Relaxed crystal structures

BaMo3Se3 (P63/m), relaxed in r2SCAN+rVV10:
{"group": "P6_3/m", "cell": {"a": 8.956, "c": 4.484}, "sites": [["Ba", "2c", "1/3", "2/3", 0.25], ["Mo", "6h", 0.0349, 0.1845, 0.25], ["Se", "6h", 0.3747, 0.3035, 0.25]]}

BaMo3S3 (P63/m), relaxed in r2SCAN+rVV10:
{"group": "P6_3/m", "cell": {"a": 8.621, "c": 4.414}, "sites": [["Ba", "2c", "1/3", "2/3", 0.25], ["Mo", "6h", 0.0362, 0.1921, 0.25], ["S", "6h", 0.37, 0.2978, 0.25]]}

NaMo3S3 (P63/m), relaxed in r2SCAN+rVV10:
{"group": "P6_3/m", "cell": {"a": 8.317, "c": 4.399}, "sites": [["Na", "2c", "1/3", "2/3", 0.25], ["Mo", "6h", 0.0452, 0.2013, 0.25], ["S", "6h", 0.3813, 0.2945, 0.25]]}

NaMo3S3 (Imma), relaxed in r2SCAN+rVV10:
{"group": "Imma", "cell": {"a": 8.91, "b": 4.402, "c": 14.761}, "sites": [["Na", "4e", 0, 0.25, 0.6231], ["Mo", "4e", 0, 0.25, 0.1042], ["Mo", "8i", 0.1474, 0.25, 0.9485], ["S", "4e", 0, 0.25, 0.8069], ["S", "8i", 0.2807, 0.25, 0.097]]}

NaMo3S3 (C2/m), relaxed in r2SCAN+rVV10:
{"group": "C2/m", "cell": {"a": 16.59, "b": 4.402, "c": 8.511, "beta": 114.88}, "sites": [["Na", "4i", 0.1156, 0, 0.3793], ["Mo", "4i", 0.1766, 0, 0.0632], ["Mo", "4i", 0.2262, 0, 0.8075], ["Mo", "4i", 0.348, 0, 0.1299], ["S", "4i", 0.0673, 0, 0.755], ["S", "4i", 0.2963, 0, 0.3671], ["S", "4i", 0.3864, 0, 0.8756]]}

AgMo3Se3 (Imma), relaxed in r2SCAN+rVV10:
{"group": "Imma", "cell": {"a": 8.889, "b": 4.491, "c": 14.127}, "sites": [["Ag", "4e", 0, 0.25, 0.5881], ["Mo", "4e", 0, 0.25, 0.1084], ["Mo", "8i", 0.1495, 0.25, 0.9465], ["Se", "4e", 0, 0.25, 0.7883], ["Se", "8i", 0.2945, 0.25, 0.1085]]}

LiMo3Se3 (Imma), relaxed in r2SCAN+rVV10:
{"group": "Imma", "cell": {"a": 8.878, "b": 4.464, "c": 14.422}, "sites": [["Li", "4e", 0, 0.25, 0.6141], ["Mo", "4e", 0, 0.25, 0.1061], ["Mo", "8i", 0.1487, 0.25, 0.9474], ["Se", "4e", 0, 0.25, 0.7921], ["Se", "8i", 0.2962, 0.25, 0.1054]]}

KMo3S3 (P63/m), relaxed in PBEsol:
{"group": "P6_3/m", "cell": {"a": 8.747, "c": 4.396}, "sites": [["K", "2c", "1/3", "2/3", 0.25], ["Mo", "6h", 0.0318, 0.1882, 0.25], ["S", "6h", 0.3517, 0.2908, 0.25]]}

LiMo3Se3 (P63/m), relaxed in r2SCAN+rVV10:
{"group": "P6_3/m", "cell": {"a": 8.839, "c": 4.481}, "sites": [["Li", "2d", "2/3", "1/3", 0.25], ["Mo", "6h", 0.0315, 0.1856, 0.25], ["Se", "6h", 0.3694, 0.3079, 0.25]]}
